Relaxed point defects in Ga7AlSb8 (F-43m)

Each is one defect in a periodic cell, named by the atoms that it adds and removes. Nearby atoms may have rearranged, and its site needn't be the most stable one. Unless it was free, the lattice is the bulk crystal's, which may come from another functional.

Sn in place of one Al atom (Al7Ga56Sb64Sn, charge +1), relaxed in r2SCAN+rVV10:
128
Lattice="-12.2223 0 12.2223 0 12.2223 12.2223 -12.2223 12.2223 0" pbc="T T T"
Ga -0.002 -0.001 0.002
Ga -3.059 3.056 0.005
Ga -6.112 6.112 0.014
Ga -9.164 9.164 0.002
Sb -1.528 1.525 1.529
Sb -4.584 4.58 1.532
Sb -7.641 7.636 1.532
Sb -10.695 10.692 1.526
Ga -3.057 0.001 3.057
Ga -6.114 3.057 3.06
Ga -0.004 3.057 3.059
Ga -9.167 6.106 3.059
Ga -3.06 6.112 3.06
Ga -12.219 9.166 3.056
Ga -6.109 9.164 3.058
Ga -9.166 12.216 3.059
Sb -4.582 1.527 4.583
Sb -7.642 4.579 4.582
Sb -1.531 4.58 4.584
Sb -10.694 7.637 4.583
Sb -4.58 7.642 4.58
Sb -13.748 10.694 4.575
Sb -7.64 10.688 4.584
Sb -10.696 13.746 4.572
Ga -6.112 0.01 6.111
Ga -9.165 3.057 6.11
Ga -3.06 3.058 6.115
Ga -12.215 6.111 6.112
Al -6.113 6.114 6.112
Ga -0.013 6.111 6.112
Ga -15.249 9.197 6.142
Ga -9.167 9.164 6.115
Ga -3.058 9.163 6.11
Al -12.226 12.228 6.117
Ga -6.112 12.209 6.112
Ga -9.199 15.246 6.144
Sb -7.64 1.527 7.64
Sb -10.694 4.58 7.64
Sb -4.583 4.579 7.641
Sb -13.738 7.639 7.643
Sb -7.645 7.642 7.645
Sb -1.531 7.636 7.642
Sb -16.805 10.707 7.641
Sb -10.692 10.69 7.638
Sb -4.584 10.688 7.64
Sb -7.641 13.731 7.641
Sb -13.76 13.755 7.646
Sb -10.712 16.802 7.641
Ga -9.166 0 9.166
Ga -12.219 3.055 9.167
Ga -6.109 3.057 9.165
Ga -15.247 6.14 9.201
Ga -9.165 6.112 9.165
Ga -3.058 6.106 9.166
Ga -18.304 9.192 9.196
Ga -12.214 9.175 9.173
Ga -6.114 9.164 9.167
Ga 0 9.164 9.165
Ga -15.273 12.229 9.176
Ga -9.177 12.212 9.176
Ga -3.059 12.215 9.167
Ga -6.144 15.245 9.201
Ga -12.232 15.27 9.177
Ga -9.196 18.301 9.196
Sb -10.696 1.523 10.696
Sb -13.744 4.569 10.702
Sb -7.64 4.58 10.693
Sb -16.805 7.637 10.71
Sb -10.687 7.641 10.686
Sb -4.583 7.636 10.694
Sb -19.868 10.693 10.696
Sb -13.75 10.692 10.697
Sb -7.64 10.689 10.691
Sb -1.526 10.691 10.695
Sb -10.698 13.745 10.698
Sb -4.571 13.745 10.698
Sb -16.802 13.756 10.688
Sb -13.754 16.802 10.692
Sb -7.641 16.802 10.713
Sb -10.693 19.868 10.694
Ga -9.166 3.055 12.219
Al -12.223 6.123 12.223
Ga -6.111 6.11 12.214
Ga -15.274 9.173 12.232
Ga -9.174 9.174 12.214
Ga -3.056 9.165 12.219
Al -18.33 12.225 12.221
Ga -12.225 12.222 12.225
Al -6.119 12.227 12.225
Ga -15.271 15.271 12.216
Ga -9.178 15.27 12.233
Al -12.224 18.335 12.222
Sb -10.702 4.571 13.744
Sb -7.643 7.638 13.735
Sb -4.576 10.695 13.746
Sb -19.875 13.744 13.749
Sb -16.806 16.801 13.738
Sb -13.76 7.64 13.76
Sb -16.808 10.689 13.755
Sb -10.698 10.692 13.75
Sb -13.752 13.746 13.752
Sb -7.646 13.756 13.76
Sb -10.693 16.804 13.754
Sb -13.752 19.869 13.752
Ga -9.2 6.14 15.247
Ga -6.144 9.197 15.247
Ga -12.232 9.173 15.274
Ga -15.274 12.213 15.274
Ga -9.177 12.23 15.273
Ga -18.309 15.247 15.251
Ga -12.215 15.272 15.272
Ga -15.25 18.304 15.25
Sb -19.956 16.717 16.717
Sb -16.724 19.948 16.721
Sb -10.71 7.636 16.805
Sb -13.756 10.688 16.807
Sb -7.643 10.707 16.804
Sb -16.807 13.735 16.808
Sb -10.689 13.756 16.802
Sb -13.739 16.801 16.807
Ga -9.196 9.193 18.303
Al -12.222 12.224 18.328
Ga -15.249 15.245 18.311
Sn -18.331 18.322 18.334
Sb -10.697 10.694 19.867
Sb -13.748 13.742 19.876
Sb -19.945 19.943 19.943
Sb -16.716 16.714 19.958

Sn in place of one Al atom (Al3Ga28Sb32Sn, charge +1), loosely relaxed in HSE06:
64
Lattice="0 12.2223 0 -12.2223 0 0 0 0 12.2223" pbc="T T T"
Ga -9.172 3.045 0.003
Ga 0 12.219 -0.001
Sb -7.641 1.523 1.523
Sb -1.523 1.532 1.522
Sb -10.695 4.576 1.524
Sb -4.578 4.584 1.516
Sb -7.635 7.641 1.516
Sb -1.513 7.652 1.513
Sb -10.688 10.697 1.522
Sb -4.566 10.704 1.513
Ga -3.046 0.003 3.046
Ga -6.084 3.03 3.026
Ga -9.186 6.131 3.026
Ga -3.017 6.09 3.017
Ga -12.213 9.169 3.046
Ga -6.129 9.201 3.017
Ga -9.167 0.002 3.052
Ga -12.216 3.051 3.052
Sb -7.71 4.506 4.517
Sb -4.493 7.726 4.492
Sb -10.697 1.522 4.578
Sb -4.58 1.518 4.58
Sb -1.517 4.583 4.579
Sb -10.698 7.636 4.58
Sb -7.635 10.701 4.579
Sb -1.512 10.704 4.564
Ga -6.109 0.001 6.108
Ga -9.193 3.027 6.14
Ga -3.027 3.03 6.086
Ga -12.219 6.111 6.108
Sn -6.096 6.123 6.097
Ga -9.188 9.19 6.085
Ga -3.018 9.202 6.126
Al -12.219 12.221 6.113
Sb -7.642 1.514 7.64
Sb -1.524 1.523 7.642
Sb -10.706 4.578 7.641
Sb -1.518 7.64 7.634
Sb -10.695 10.694 7.642
Sb -4.579 10.701 7.633
Sb -4.518 4.505 7.712
Sb -7.714 7.702 7.713
Ga -3.054 0.003 9.167
Ga -6.142 3.026 9.193
Ga -0.004 3.046 9.171
Ga -9.194 6.077 9.193
Ga -3.027 6.133 9.186
Ga -12.217 9.167 9.167
Ga -6.085 9.191 9.186
Ga -9.172 12.215 9.17
Sb -10.696 1.523 10.695
Sb -4.579 1.522 10.697
Sb -7.643 4.577 10.706
Sb -1.523 4.577 10.694
Sb -10.698 7.641 10.696
Sb -4.58 7.637 10.699
Sb -7.642 10.694 10.693
Sb -1.524 10.697 10.687
Ga -3.052 3.052 12.214
Al -12.219 6.104 12.219
Ga -6.109 6.11 12.218
Ga -9.168 9.167 12.214
Ga -3.047 9.17 12.213
Al -6.114 12.22 12.219

Sn in place of one Al atom (Al3Ga28Sb32Sn, atomic moments summing to 0.6 μB), relaxed in HSE06:
64
Lattice="0 12.2223 0 -12.2223 0 0 0 0 12.2223" pbc="T T T"
Sb -7.639 1.516 1.515
Sb -1.516 1.526 1.515
Sb -10.693 4.569 1.513
Sb -4.572 4.579 1.508
Sb -7.631 7.635 1.508
Sb -1.511 7.641 1.51
Sb -10.682 10.694 1.517
Sb -4.567 10.697 1.509
Ga -12.215 3.041 3.05
Ga -6.082 3.019 3.02
Ga -9.188 6.12 3.019
Ga -3.022 6.077 3.021
Ga -12.214 9.163 3.044
Ga -6.133 9.188 3.02
Ga -3.043 12.213 3.042
Ga -9.167 12.216 3.052
Sb -7.702 4.502 4.5
Sb -4.484 7.727 4.483
Sb -10.689 1.52 4.573
Sb -4.572 1.511 4.573
Sb -1.509 4.578 4.572
Sb -10.694 7.632 4.572
Sb -7.63 10.699 4.574
Sb -1.509 10.697 4.566
Ga -9.188 3.022 6.134
Ga -3.021 3.018 6.083
Ga -12.217 6.102 6.106
Sn -6.091 6.119 6.091
Ga -9.191 9.187 6.084
Ga -3.021 9.188 6.13
Al -12.216 12.216 6.109
Ga -6.108 12.214 6.106
Sb -7.633 1.514 7.632
Sb -1.514 1.516 7.639
Sb -10.696 4.576 7.632
Sb -1.51 7.635 7.63
Sb -10.694 10.694 7.638
Sb -4.574 10.699 7.629
Sb -4.502 4.502 7.703
Sb -7.708 7.71 7.708
Ga -12.218 3.04 9.167
Ga -6.136 3.021 9.188
Ga -9.19 6.074 9.189
Ga -3.02 6.119 9.187
Ga -12.217 9.158 9.167
Ga -6.084 9.187 9.19
Ga -9.166 12.208 9.165
Ga -3.053 12.216 9.166
Sb -10.687 1.518 10.687
Sb -4.574 1.52 10.689
Sb -7.633 4.577 10.695
Sb -1.513 4.569 10.692
Sb -10.689 7.637 10.688
Sb -4.572 7.632 10.693
Sb -7.638 10.694 10.693
Sb -1.518 10.693 10.682
Ga -9.167 3.041 12.218
Ga -3.05 3.041 12.213
Al -12.215 6.1 12.215
Ga -6.107 6.102 12.216
Ga -9.168 9.159 12.215
Ga -3.045 9.163 12.214
Ga -12.219 12.213 12.217
Al -6.11 12.216 12.216

Sn in place of one Al atom (Al3Ga28Sb32Sn, charge -1), relaxed in HSE06:
64
Lattice="0 12.2223 0 -12.2223 0 0 0 0 12.2223" pbc="T T T"
Ga -0.021 0.015 0.02
Ga -3.081 3.084 0.034
Ga -6.117 6.099 0.006
Ga -9.184 9.182 0
Ga -3.067 9.191 0.013
Sb -7.67 1.468 1.449
Sb -10.72 4.585 1.527
Sb -7.661 7.642 1.527
Sb -1.473 7.669 1.471
Sb -10.707 10.712 1.541
Sb -4.587 10.714 1.544
Sb -1.554 1.536 1.552
Sb -4.602 4.61 1.575
Ga -6.214 3.01 3.001
Ga -9.261 6.17 3.037
Ga -3.029 6.237 3.03
Ga -6.176 9.226 3.041
Ga -9.186 0.023 3.061
Ga -3.098 0.034 3.097
Ga -0.034 3.083 3.079
Ga -0.014 9.191 3.065
Sb -7.826 4.522 4.489
Sb -10.726 1.535 4.584
Sb -4.616 1.582 4.614
Sb -1.573 4.609 4.602
Sb -10.722 7.686 4.621
Sb -4.567 7.809 4.567
Sb -7.692 10.71 4.605
Sb -1.544 10.715 4.586
Sn -5.177 5.141 5.176
Ga -9.218 3.038 6.148
Ga -0.006 6.099 6.117
Al -12.179 12.172 6.115
Ga -6.108 12.211 6.109
Ga -3.002 3.011 6.212
Ga -9.1 9.095 6.209
Ga -3.042 9.227 6.175
Sb -7.427 7.482 7.424
Sb -7.644 1.523 7.643
Sb -1.45 1.468 7.668
Sb -10.685 4.62 7.673
Sb -1.528 7.642 7.66
Sb -10.659 10.667 7.66
Sb -4.606 10.71 7.693
Sb -4.49 4.522 7.824
Ga -9.069 6.234 9.07
Ga -6.211 9.093 9.098
Ga -9.184 0.015 9.184
Ga -3.062 0.024 9.186
Ga -6.148 3.036 9.215
Ga -12.216 3.071 9.176
Ga -0.002 9.181 9.183
Ga -3.038 6.17 9.26
Sb -10.714 1.542 10.713
Sb -4.585 1.535 10.726
Sb -7.671 4.619 10.684
Sb -1.528 4.585 10.719
Sb -10.66 7.65 10.66
Sb -4.622 7.686 10.722
Sb -7.66 10.667 10.658
Sb -1.541 10.712 10.707
Ga -9.176 3.072 12.214
Al -12.182 6.116 12.181
Al -6.116 12.171 12.179

Ge in place of one Al atom (Al7Ga56GeSb64, charge +1), relaxed in r2SCAN+rVV10:
128
Lattice="-12.2223 0 12.2223 0 12.2223 12.2223 -12.2223 12.2223 0" pbc="T T T"
Ga -0.001 0 0.001
Ga -3.057 3.056 0.005
Ga -6.112 6.112 0.014
Ga -9.166 9.164 0.002
Sb -1.528 1.523 1.529
Sb -4.584 4.579 1.532
Sb -7.642 7.637 1.533
Sb -10.696 10.692 1.527
Ga -3.058 -0.001 3.058
Ga -6.115 3.058 3.061
Ga -0.003 3.056 3.058
Ga -9.166 6.105 3.06
Ga -3.06 6.111 3.06
Ga -12.222 9.165 3.058
Ga -6.109 9.164 3.058
Ga -9.167 12.217 3.059
Sb -4.582 1.526 4.582
Sb -7.641 4.579 4.583
Sb -1.531 4.579 4.584
Sb -10.694 7.637 4.583
Sb -4.579 7.642 4.579
Sb -13.76 10.683 4.579
Sb -7.641 10.687 4.585
Sb -10.685 13.758 4.574
Ga -6.112 0.01 6.112
Ga -9.164 3.058 6.11
Ga -3.06 3.058 6.115
Ga -12.214 6.112 6.113
Al -6.112 6.115 6.111
Ga -0.013 6.112 6.111
Ga -15.272 9.174 6.143
Ga -9.167 9.163 6.116
Ga -3.058 9.163 6.11
Al -12.224 12.227 6.114
Ga -6.112 12.209 6.113
Ga -9.175 15.27 6.144
Sb -7.642 1.527 7.642
Sb -10.694 4.58 7.641
Sb -4.583 4.579 7.64
Sb -13.738 7.638 7.643
Sb -7.645 7.641 7.645
Sb -1.532 7.637 7.642
Sb -16.805 10.707 7.642
Sb -10.692 10.69 7.639
Sb -4.584 10.687 7.641
Sb -7.641 13.731 7.642
Sb -13.759 13.756 7.645
Sb -10.712 16.802 7.64
Ga -12.22 3.055 9.167
Ga -6.109 3.058 9.164
Ga -15.268 6.14 9.18
Ga -9.164 6.111 9.165
Ga -3.059 6.105 9.166
Ga -18.304 9.172 9.175
Ga -12.214 9.175 9.174
Ga -6.115 9.163 9.168
Ga -0.001 9.164 9.166
Ga -15.272 12.229 9.176
Ga -9.176 12.212 9.176
Ga -3.059 12.216 9.168
Ga -12.231 15.271 9.177
Ga -6.144 15.269 9.178
Ga -9.173 18.301 9.174
Sb -10.695 1.523 10.695
Sb -13.756 4.57 10.691
Sb -7.64 4.579 10.694
Sb -16.804 7.638 10.711
Sb -10.685 7.641 10.686
Sb -4.582 7.637 10.694
Sb -19.869 10.681 10.686
Sb -13.75 10.692 10.697
Sb -7.64 10.689 10.691
Sb -1.526 10.691 10.697
Sb -10.697 13.745 10.697
Sb -16.803 13.756 10.688
Sb -4.572 13.757 10.687
Sb -13.754 16.803 10.693
Sb -7.641 16.802 10.714
Sb -10.682 19.868 10.683
Ga -9.166 3.055 12.221
Al -12.223 6.121 12.223
Ga -6.112 6.111 12.213
Ga -15.273 9.174 12.232
Ga -9.174 9.175 12.215
Ga -3.057 9.165 12.223
Al -18.332 12.224 12.222
Ga -12.225 12.222 12.225
Al -6.116 12.227 12.224
Ga -15.272 15.272 12.216
Ga -9.178 15.271 12.233
Al -12.224 18.338 12.223
Sb -7.643 7.638 13.736
Sb -10.698 10.693 13.75
Sb -16.807 16.801 13.738
Sb -10.69 4.571 13.756
Sb -13.76 7.639 13.76
Sb -16.807 10.688 13.755
Sb -4.579 10.683 13.759
Sb -13.752 13.747 13.752
Sb -19.874 13.755 13.762
Sb -7.645 13.756 13.76
Sb -10.694 16.804 13.754
Sb -13.764 19.867 13.764
Ga -9.177 6.138 15.269
Ga -12.232 9.173 15.273
Ga -6.144 9.174 15.271
Ga -15.273 12.212 15.274
Ga -9.177 12.229 15.273
Ga -18.306 15.267 15.273
Ga -12.216 15.272 15.273
Ga -15.273 18.301 15.274
Sb -10.71 7.636 16.803
Sb -13.756 10.687 16.807
Sb -7.643 10.707 16.805
Sb -16.806 13.732 16.808
Sb -10.688 13.756 16.804
Sb -19.877 16.792 16.792
Sb -13.738 16.8 16.808
Sb -16.797 19.872 16.796
Ga -9.175 9.171 18.303
Al -12.223 12.224 18.331
Ga -15.272 15.268 18.31
Ge -18.331 18.325 18.336
Sb -10.686 10.681 19.867
Sb -13.76 13.754 19.876
Sb -16.791 16.79 19.882
Sb -19.871 19.87 19.871
Ga -9.166 12.22 21.388

Ge in place of one Al atom (Al7Ga56GeSb64, charge -1), relaxed in r2SCAN+rVV10:
128
Lattice="-12.2223 0 12.2223 0 12.2223 12.2223 -12.2223 12.2223 0" pbc="T T T"
Sb -1.538 1.523 1.527
Sb -4.59 4.579 1.526
Sb -7.644 7.634 1.531
Sb -10.697 10.688 1.536
Ga -3.058 6.107 3.056
Ga -6.113 9.167 3.053
Ga -9.178 12.215 3.06
Ga -12.223 15.267 3.057
Sb -4.588 1.518 4.586
Sb -7.649 4.569 4.583
Sb -1.529 4.576 4.585
Sb -10.698 7.633 4.585
Sb -4.582 7.64 4.579
Sb -13.746 10.694 4.581
Sb -7.642 10.688 4.586
Sb -10.704 13.731 4.582
Ga -3.064 3.053 6.111
Al -6.118 6.11 6.114
Ga -0.004 6.11 6.112
Ga -15.269 9.176 6.095
Ga -9.174 9.165 6.114
Ga -3.056 9.165 6.111
Al -12.237 12.225 6.11
Ga -6.115 12.222 6.11
Ga -9.197 15.254 6.112
Sb -7.646 1.515 7.645
Sb -10.705 4.575 7.641
Sb -4.587 4.572 7.645
Sb -13.756 7.637 7.638
Sb -1.53 7.635 7.643
Sb -16.823 10.67 7.634
Sb -10.697 10.69 7.641
Sb -4.589 10.689 7.64
Sb -13.768 13.747 7.649
Sb -7.649 13.739 7.64
Sb -10.7 16.803 7.643
Sb -7.654 7.637 7.651
Ga -6.119 3.05 9.168
Ga -9.176 6.101 9.176
Ga -3.062 6.105 9.165
Ga -18.365 9.178 9.188
Ga -12.226 9.165 9.162
Ga -6.117 9.162 9.173
Ga -15.294 12.207 9.162
Ga -9.171 12.214 9.169
Ga -3.064 12.225 9.17
Ga -12.232 15.276 9.165
Ga -9.223 18.341 9.212
Ga -12.227 21.386 9.178
Sb -10.704 1.523 10.696
Sb -13.767 4.582 10.683
Sb -7.644 4.571 10.703
Sb -16.814 7.638 10.691
Sb -10.696 7.639 10.696
Sb -4.586 7.631 10.697
Sb -19.875 10.696 10.715
Sb -13.754 10.687 10.696
Sb -7.648 10.682 10.701
Sb -1.54 10.693 10.696
Sb -16.805 13.746 10.689
Sb -10.699 13.745 10.695
Sb -4.596 13.756 10.684
Sb -13.758 16.798 10.694
Sb -7.651 16.804 10.697
Sb -10.72 19.869 10.727
Al -12.228 6.104 12.226
Ga -6.117 6.107 12.226
Ga -9.162 9.149 12.237
Ga -15.288 9.163 12.222
Al -18.344 12.226 12.221
Ga -12.227 12.22 12.224
Al -6.113 12.222 12.229
Ga -21.397 15.266 12.232
Ga -15.286 15.274 12.221
Ga -9.171 15.275 12.227
Ga -3.063 15.274 12.215
Al -12.236 18.341 12.223
Ga -6.117 18.334 12.219
Ga -15.284 21.385 12.23
Ga -9.178 21.387 12.229
Ga -12.229 24.439 12.227
Sb -13.733 19.871 13.738
Sb -10.691 4.573 13.762
Sb -13.758 7.641 13.757
Sb -7.634 7.62 13.774
Sb -16.806 10.689 13.752
Sb -10.698 10.686 13.752
Sb -4.591 10.677 13.76
Sb -19.876 13.729 13.753
Sb -13.755 13.745 13.754
Sb -7.655 13.742 13.765
Sb -16.808 16.802 13.754
Sb -10.698 16.798 13.751
Ga -15.242 18.338 15.234
Ga -12.221 9.156 15.287
Ga -15.285 12.216 15.28
Ga -9.162 12.198 15.296
Ga -18.344 15.255 15.254
Ga -12.221 15.276 15.279
Ga -6.116 15.271 15.279
Ga -21.373 18.299 15.307
Ga -9.173 18.324 15.278
Ga -18.305 21.36 15.298
Ga -12.229 21.387 15.281
Ga -15.284 24.43 15.279
Sb -10.686 7.629 16.815
Sb -13.753 10.687 16.803
Sb -7.634 10.655 16.825
Sb -16.812 13.742 16.799
Sb -10.691 13.742 16.803
Sb -19.877 16.705 16.8
Sb -13.753 16.8 16.8
Sb -16.691 19.86 16.752
Al -12.228 12.223 18.343
Ga -6.12 12.215 18.334
Ga -15.295 15.283 18.322
Ga -9.173 15.268 18.338
Ga -12.231 18.331 18.333
Ge -18.377 18.389 18.31
Ga -21.394 21.371 18.374
Sb -10.702 10.686 19.871
Sb -13.771 13.755 19.861
Sb -16.814 16.78 19.855
Sb -19.937 19.871 19.981
Ga -18.351 15.289 21.375
Ga -12.237 15.27 21.392
Ga -15.304 18.331 21.368
Ga -21.398 24.432 21.398

Ge in place of one Al atom (Al7Ga56GeSb64, atomic moments summing to 0.5 μB), relaxed in r2SCAN+rVV10:
128
Lattice="-12.2223 0 12.2223 0 12.2223 12.2223 -12.2223 12.2223 0" pbc="T T T"
Ga -0.002 -0.001 0.002
Ga -6.114 6.111 0.004
Sb -1.531 1.525 1.529
Sb -4.585 4.577 1.528
Sb -7.643 7.635 1.53
Sb -10.697 10.691 1.531
Ga -6.114 3.054 3.06
Ga -3.059 6.108 3.059
Ga -6.111 9.165 3.057
Ga -9.173 12.217 3.06
Ga -12.221 15.273 3.059
Sb -4.582 1.523 4.583
Sb -7.643 4.576 4.583
Sb -1.529 4.577 4.585
Sb -10.698 7.637 4.583
Sb -4.579 7.641 4.58
Sb -13.751 10.691 4.582
Sb -7.641 10.69 4.586
Sb -10.694 13.745 4.58
Ga -6.114 0.003 6.113
Ga -9.168 3.054 6.112
Ga -3.06 3.055 6.115
Ga -12.222 6.11 6.113
Al -6.115 6.114 6.114
Ga -0.005 6.112 6.113
Ga -15.269 9.173 6.114
Ga -9.171 9.165 6.114
Ga -3.057 9.165 6.113
Al -12.229 12.226 6.113
Ga -6.113 12.22 6.112
Ga -9.182 15.263 6.124
Sb -7.644 1.523 7.644
Sb -10.698 4.577 7.642
Sb -4.584 4.577 7.643
Sb -13.748 7.636 7.64
Sb -7.649 7.641 7.649
Sb -1.53 7.636 7.644
Sb -16.813 10.688 7.637
Sb -10.695 10.688 7.64
Sb -4.585 10.691 7.642
Sb -7.644 13.738 7.643
Sb -13.762 13.752 7.648
Sb -10.702 16.804 7.642
Ga -6.112 3.055 9.167
Ga -9.17 6.108 9.17
Ga -18.339 9.174 9.182
Ga -12.221 9.168 9.168
Ga -6.113 9.164 9.17
Ga -15.282 12.218 9.169
Ga -9.173 12.213 9.172
Ga -3.06 12.22 9.172
Ga -12.229 15.277 9.171
Ga -6.129 15.275 9.17
Ga -15.281 18.328 9.169
Ga -9.201 18.329 9.199
Ga -12.223 21.387 9.173
Sb -10.698 1.526 10.696
Sb -13.761 4.579 10.689
Sb -7.643 4.576 10.698
Sb -16.809 7.638 10.699
Sb -10.69 7.641 10.691
Sb -4.582 7.636 10.698
Sb -19.87 10.69 10.703
Sb -13.752 10.691 10.697
Sb -7.642 10.686 10.695
Sb -1.531 10.692 10.697
Sb -10.697 13.747 10.696
Sb -16.802 13.752 10.689
Sb -4.584 13.753 10.688
Sb -13.755 16.802 10.694
Sb -7.645 16.804 10.702
Sb -10.706 19.869 10.708
Al -12.226 6.115 12.226
Ga -6.114 6.11 12.22
Ga -15.28 9.168 12.227
Ga -9.169 9.166 12.223
Al -18.336 12.226 12.223
Ga -12.225 12.222 12.224
Al -6.116 12.225 12.227
Ga -21.391 15.273 12.229
Ga -15.278 15.276 12.221
Ga -9.173 15.277 12.229
Ga -3.06 15.274 12.22
Al -12.228 18.341 12.225
Ga -15.279 21.388 12.229
Ga -9.173 21.387 12.226
Sb -16.808 16.803 13.748
Sb -13.747 19.868 13.749
Sb -10.69 4.577 13.76
Sb -13.76 7.641 13.761
Sb -7.638 7.634 13.752
Sb -16.807 10.688 13.753
Sb -10.697 10.691 13.752
Sb -4.585 10.687 13.756
Sb -19.873 13.743 13.759
Sb -13.752 13.747 13.752
Sb -7.649 13.752 13.762
Sb -10.695 16.803 13.753
Ga -12.225 9.166 15.281
Ga -15.277 12.213 15.276
Ga -9.169 12.218 15.282
Ga -18.327 15.262 15.268
Ga -12.219 15.276 15.277
Ga -21.383 18.332 15.289
Ga -15.253 18.325 15.252
Ga -9.17 18.328 15.281
Ga -18.331 21.383 15.281
Ga -12.227 21.389 15.279
Ga -15.279 24.437 15.279
Sb -10.696 7.635 16.81
Sb -13.753 10.686 16.806
Sb -7.637 10.686 16.813
Sb -16.804 13.739 16.803
Sb -10.689 13.751 16.802
Sb -19.88 16.748 16.795
Sb -13.747 16.802 16.805
Sb -16.735 19.874 16.757
Al -12.225 12.225 18.336
Ga -15.278 15.272 18.323
Ge -18.348 18.366 18.325
Ga -21.394 21.386 18.342
Sb -10.696 10.687 19.868
Sb -13.763 13.751 19.869
Sb -16.802 16.775 19.871
Sb -19.92 19.875 19.937
Ga -12.231 15.275 21.391
Ga -15.288 18.34 21.384
Ga -21.392 24.437 21.394

Ge in place of one Al atom (Al3Ga28GeSb32, charge +1), relaxed in HSE06:
64
Lattice="0 12.2223 0 -12.2223 0 0 0 0 12.2223" pbc="T T T"
Ga -9.172 3.046 0.005
Ga 0 12.22 0
Sb -7.639 1.535 1.535
Sb -1.523 1.532 1.522
Sb -10.682 4.579 1.536
Sb -4.577 4.585 1.515
Sb -7.635 7.644 1.514
Sb -1.526 7.646 1.526
Sb -10.688 10.696 1.522
Sb -4.569 10.692 1.525
Ga -3.046 0.001 3.046
Ga -6.08 3.051 3.047
Ga -9.162 6.136 3.047
Ga -3.042 6.088 3.043
Ga -12.216 9.168 3.046
Ga -6.129 9.177 3.041
Ga -9.167 0.004 3.051
Ga -12.213 3.051 3.051
Sb -10.685 1.533 4.581
Sb -4.58 1.517 4.58
Sb -7.639 4.577 4.583
Sb -1.516 4.583 4.578
Sb -10.698 7.637 4.579
Sb -4.572 7.646 4.572
Sb -7.635 10.702 4.577
Sb -1.524 10.692 4.568
Ga -6.11 0.001 6.109
Ga -9.171 3.049 6.139
Ga -3.049 3.052 6.082
Ga -12.219 6.111 6.109
Ge -6.105 6.115 6.104
Ga -9.164 9.168 6.08
Ga -3.042 9.177 6.127
Al -12.219 12.22 6.115
Sb -7.642 1.516 7.641
Sb -1.536 1.535 7.639
Sb -10.706 4.579 7.641
Sb -4.585 4.577 7.641
Sb -7.642 7.633 7.641
Sb -1.516 7.643 7.634
Sb -10.681 10.682 7.637
Sb -4.577 10.703 7.633
Ga -3.052 0.005 9.167
Ga -6.141 3.049 9.172
Ga -0.005 3.047 9.17
Ga -9.172 6.079 9.172
Ga -3.048 6.138 9.163
Ga -12.214 9.17 9.167
Ga -6.08 9.169 9.162
Ga -9.171 12.213 9.17
Sb -10.696 1.522 10.696
Sb -4.582 1.534 10.686
Sb -7.643 4.577 10.706
Sb -1.535 4.58 10.68
Sb -10.687 7.639 10.685
Sb -4.581 7.637 10.699
Sb -7.637 10.682 10.68
Sb -1.523 10.697 10.689
Ga -3.051 3.053 12.212
Al -12.219 6.102 12.219
Ga -6.11 6.11 12.218
Ga -9.168 9.169 12.211
Ga -3.048 9.169 12.216
Al -6.115 12.22 12.219

Ge in place of one Al atom (Al3Ga28GeSb32, atomic moments summing to 0.5 μB), relaxed in HSE06:
64
Lattice="0 12.2223 0 -12.2223 0 0 0 0 12.2223" pbc="T T T"
Al -0.001 6.101 0.001
Ga -3.052 9.165 0.001
Al -6.115 12.215 0.001
Sb -7.641 1.529 1.518
Sb -1.525 1.53 1.524
Sb -10.687 4.576 1.518
Sb -4.578 4.579 1.516
Sb -7.64 7.64 1.515
Sb -1.53 7.639 1.53
Sb -10.689 10.694 1.525
Sb -4.577 10.687 1.531
Ga -6.094 3.036 3.038
Ga -9.179 6.122 3.039
Ga -9.168 0.007 3.052
Ga -12.212 3.052 3.052
Ga -3.054 6.086 3.054
Ga -6.133 9.164 3.053
Ga -0.001 9.165 3.051
Ga -3.051 12.216 3.051
Sb -7.638 4.577 4.533
Sb -10.686 1.533 4.585
Sb -4.579 1.52 4.579
Sb -1.517 4.579 4.579
Sb -10.697 7.638 4.579
Sb -4.577 7.643 4.575
Sb -7.64 10.702 4.579
Sb -1.531 10.687 4.577
Ga -6.112 0 6.111
Ga -3.039 3.036 6.095
Ga -9.16 3.06 6.115
Ga -12.22 6.108 6.111
Ge -6.124 6.097 6.123
Ga -9.181 9.179 6.095
Ga -3.055 9.164 6.131
Al -0.002 12.216 6.115
Sb -7.637 1.531 7.636
Sb -1.518 1.529 7.641
Sb -10.69 4.583 7.636
Sb -4.535 4.576 7.639
Sb -1.517 7.64 7.639
Sb -7.641 7.685 7.641
Sb -10.688 10.7 7.641
Sb -4.579 10.703 7.638
Ga -9.168 0 9.166
Ga -3.052 0.006 9.167
Ga -12.219 3.05 9.166
Ga -6.116 3.059 9.16
Ga -9.161 6.103 9.16
Ga -3.04 6.122 9.179
Ga -12.213 9.168 9.166
Ga -6.095 9.179 9.18
Sb -10.692 1.527 10.691
Sb -4.584 1.532 10.686
Sb -7.636 4.583 10.689
Sb -1.518 4.577 10.687
Sb -10.687 7.635 10.685
Sb -4.58 7.637 10.696
Sb -7.641 10.701 10.686
Sb -1.526 10.694 10.689
Ga -9.167 3.05 12.218
Ga -3.051 3.052 12.21
Ga -6.112 6.107 12.22
Ga -9.168 9.168 12.21
Ga 0.001 12.22 12.221
